Relaxed surfaces of AcAl3C3 (Pm-3n)

Miller indices refer to the conventional cell with roughly a = 5.7 Å. A slab's termination, or an adsorbate's site, needn't be the most stable one. Unless it was free, the lattice is the bulk crystal's, which may come from another functional.

A (211) slab (10 Ac, 30 Al and 30 C atoms), relaxed in r2SCAN with the first 22 atoms held:
70
Lattice="8.1536 0 0 0 9.9861 0 0 0 26.3919" pbc="T T F"
C 1.019 4.161 11.431
Al 7.134 4.161 11.431
Al 1.019 9.154 11.431
C 7.134 9.154 11.431
C 3.058 2.497 12.607
Al 5.096 2.497 12.607
Al 3.058 7.49 12.607
C 5.096 7.49 12.607
Ac 0 1.664 13.196
Al 2.038 4.161 13.196
C 6.115 4.161 13.196
Ac 0 6.657 13.196
C 2.038 9.154 13.196
Al 6.115 9.154 13.196
Al 3.058 0.832 13.784
C 5.096 0.832 13.784
C 3.058 5.825 13.784
Al 5.096 5.825 13.784
C 1.019 4.161 14.961
Al 7.134 4.161 14.961
Al 1.019 9.154 14.961
C 7.134 9.154 14.961
Al 3.413 4.273 7.988
C 5.393 4.266 8.026
C 2.761 9.259 8.026
Al 4.741 9.266 7.988
C 6.116 0.598 8.474
Ac 8.083 3.688 8.459
C 2.038 5.591 8.474
Ac 0.071 8.681 8.459
Al 2.29 1.01 8.663
Al 5.864 6.003 8.663
Al 5.206 2.388 8.898
Al 2.947 7.381 8.898
C 3.198 2.643 9.164
C 4.955 7.637 9.164
C 1.024 0.878 10.223
Al 7.131 0.863 10.235
Al 1.023 5.856 10.235
C 7.13 5.871 10.223
C 6.131 2.494 10.801
C 2.022 7.487 10.801
Al 2.031 2.536 10.85
Ac 4.04 4.921 10.908
Al 6.123 7.529 10.85
Ac 4.114 9.914 10.908
Al 6.123 0.793 15.541
Ac 4.04 3.401 15.484
Al 2.031 5.786 15.541
Ac 4.114 8.394 15.484
C 2.022 0.835 15.591
C 6.131 5.828 15.591
Al 1.023 2.466 16.157
C 7.13 2.451 16.169
C 1.024 7.444 16.169
Al 7.131 7.459 16.157
C 4.955 0.685 17.228
C 3.198 5.678 17.228
Al 2.947 0.94 17.494
Al 5.206 5.933 17.494
Al 5.864 2.318 17.728
Al 2.29 7.311 17.728
C 2.038 2.73 17.918
Ac 8.083 4.634 17.933
C 6.116 7.723 17.918
Ac 0.071 9.627 17.933
Al 3.413 4.049 18.404
C 5.393 4.056 18.366
C 2.761 9.049 18.366
Al 4.741 9.042 18.404

A (111) slab (16 Ac, 48 Al and 48 C atoms), relaxed in r2SCAN with the first 30 atoms held:
112
Lattice="8.1536 0 0 0 14.1225 0 0 0 29.1148" pbc="T T F"
Ac 0 0 12.893
Ac 4.077 7.061 12.893
C 3.058 0.588 13.725
Al 5.096 0.588 13.725
Al 2.038 2.354 13.725
C 6.115 2.354 13.725
C 3.058 4.119 13.725
Al 5.096 4.119 13.725
Al 1.019 7.65 13.725
C 7.134 7.65 13.725
C 2.038 9.415 13.725
Al 6.115 9.415 13.725
Al 1.019 11.18 13.725
C 7.134 11.18 13.725
Ac 0 4.707 14.557
Ac 4.077 11.769 14.557
Al 2.038 0 15.39
C 6.115 0 15.39
C 1.019 1.765 15.39
Al 7.134 1.765 15.39
Al 3.058 5.296 15.39
C 5.096 5.296 15.39
C 2.038 7.061 15.39
Al 6.115 7.061 15.39
Al 3.058 8.827 15.39
C 5.096 8.827 15.39
C 1.019 12.357 15.39
Al 7.134 12.357 15.39
Ac 4.077 2.354 16.222
Ac 0 9.415 16.222
Ac 0.006 14.085 8.356
C 4.931 0.376 8.755
C 2.026 2.656 8.78
C 5.384 4.023 8.804
Al 3.41 4.06 8.804
C 0.688 7.463 8.824
Al 6.966 8.009 8.816
Al 1.752 9.124 8.823
C 6.024 9.737 8.808
C 1.317 11.06 8.777
Al 3.082 0.976 8.879
Al 5.817 2.158 8.87
Al 7.491 10.974 8.89
Ac 8.097 4.823 9.17
Ac 4.117 11.664 9.169
C 1.965 0.071 10.297
C 7.122 1.647 10.328
Al 5.163 5.43 10.289
Al 2.074 6.928 10.292
Al 4.937 8.842 10.332
C 7.26 12.402 10.314
Al 1.012 1.937 10.413
C 3.147 5.206 10.425
C 6.113 7.195 10.443
C 2.912 8.777 10.414
Al 5.99 14.032 10.449
Al 1.181 12.264 10.452
Ac 4.086 2.563 11.446
Ac 8.138 9.209 11.405
Al 7.121 2.973 12.007
Al 1.976 4.713 12.026
C 6.075 4.716 12.029
Al 7.145 6.417 12.034
Al 3.033 10.041 12.026
Al 6.117 11.694 12.01
Al 3.117 13.571 12.006
C 0.962 2.942 12.116
C 1.035 6.466 12.052
C 5.052 9.972 12.062
C 2.094 11.856 12.147
C 5.144 13.461 12.126
C 7.087 3.015 16.988
C 1.983 4.62 16.968
C 3.115 13.534 16.998
Al 0.96 2.905 17.109
Al 6.113 4.783 17.105
Al 1.044 6.435 17.089
C 7.179 6.505 17.053
C 3.042 10.01 17.063
Al 5.085 10.06 17.081
Al 2.1 11.764 17.089
C 6.155 11.76 17.086
Al 5.11 13.503 17.108
Ac 4.092 7.267 17.71
Ac 8.144 13.913 17.669
Al 3.065 0.417 18.702
Al 6.24 2.444 18.666
Al 2.896 4.212 18.663
C 1.165 7.7 18.7
C 6.118 9.281 18.672
C 0.929 11.271 18.69
C 5.108 0.707 18.787
C 2.112 2.283 18.818
C 4.97 4.075 18.801
Al 7.293 7.635 18.783
Al 2.002 9.548 18.823
Al 7.068 11.046 18.826
Ac 8.113 4.812 19.946
Ac 4.133 11.653 19.945
Al 6.414 0.196 20.245
Al 0.994 1.377 20.236
Al 4.74 5.502 20.224
C 2.76 5.416 20.338
C 6.207 6.739 20.307
Al 2.325 7.352 20.291
Al 5.265 8.467 20.299
C 3.388 9.014 20.291
Al 0.667 12.416 20.311
C 6.846 12.453 20.31
C 2.051 13.821 20.335
C 7.299 1.978 20.36
Ac 4.071 2.391 20.759

A (110) slab (12 Ac, 36 Al and 36 C atoms), relaxed in r2SCAN with the first 32 atoms held:
84
Lattice="8.1536 0 0 0 11.531 0 0 0 28.0304" pbc="T T F"
Ac 0 0 11.977
Ac 4.077 2.883 11.977
Ac 0 5.765 11.977
Ac 4.077 8.648 11.977
Al 3.058 0 12.996
C 5.096 0 12.996
Al 1.019 2.883 12.996
C 7.134 2.883 12.996
Al 3.058 5.765 12.996
C 5.096 5.765 12.996
Al 1.019 8.648 12.996
C 7.134 8.648 12.996
C 2.038 1.441 14.015
Al 6.115 1.441 14.015
C 2.038 4.324 14.015
Al 6.115 4.324 14.015
C 2.038 7.207 14.015
Al 6.115 7.207 14.015
C 2.038 10.09 14.015
Al 6.115 10.09 14.015
Al 1.019 0 15.034
C 7.134 0 15.034
Al 3.058 2.883 15.034
C 5.096 2.883 15.034
Al 1.019 5.765 15.034
C 7.134 5.765 15.034
Al 3.058 8.648 15.034
C 5.096 8.648 15.034
Ac 4.077 0 16.054
Ac 0 2.883 16.054
Ac 4.077 5.765 16.054
Ac 0 8.648 16.054
Ac 3.824 0.236 8.218
Ac 0.253 8.412 8.218
C 3.248 2.754 8.946
C 0.829 5.895 8.946
C 3.158 8.733 8.936
C 0.919 11.446 8.936
Al 7.147 0.036 9.099
Al 5.152 3.022 9.135
Al 7.078 5.626 9.135
Al 5.083 8.612 9.099
Al 2.038 4.324 9.647
Al 1.821 1.574 9.816
Al 2.256 7.074 9.816
C 6.058 1.435 9.931
C 6.173 7.214 9.931
Al 2.038 10.09 9.972
C 6.115 10.09 10.027
C 6.115 4.324 10.189
C 3.023 0.049 10.901
Al 7.236 2.869 10.892
Al 4.995 5.779 10.892
C 1.054 8.599 10.901
Al 5.073 0.009 10.997
C 1.08 2.966 10.964
C 2.997 5.682 10.964
Al 7.157 8.639 10.997
Al 5.073 2.873 17.033
Al 7.157 5.775 17.033
Al 7.236 0.014 17.138
C 3.023 2.833 17.13
C 1.054 5.815 17.13
Al 4.995 8.635 17.138
C 2.997 8.732 17.067
C 1.08 11.447 17.067
C 6.115 10.09 17.841
C 6.115 4.324 18.003
C 6.058 1.448 18.1
Al 2.038 4.324 18.058
C 6.173 7.2 18.1
Al 1.821 1.309 18.214
Al 2.256 7.339 18.214
Al 2.038 10.09 18.384
Al 7.147 2.847 18.931
Al 5.083 5.802 18.931
Al 7.078 8.788 18.895
Al 5.152 11.392 18.895
C 3.248 0.129 19.085
C 0.919 2.968 19.094
C 3.158 5.681 19.094
C 0.829 8.519 19.085
Ac 3.824 2.647 19.813
Ac 0.253 6.001 19.813
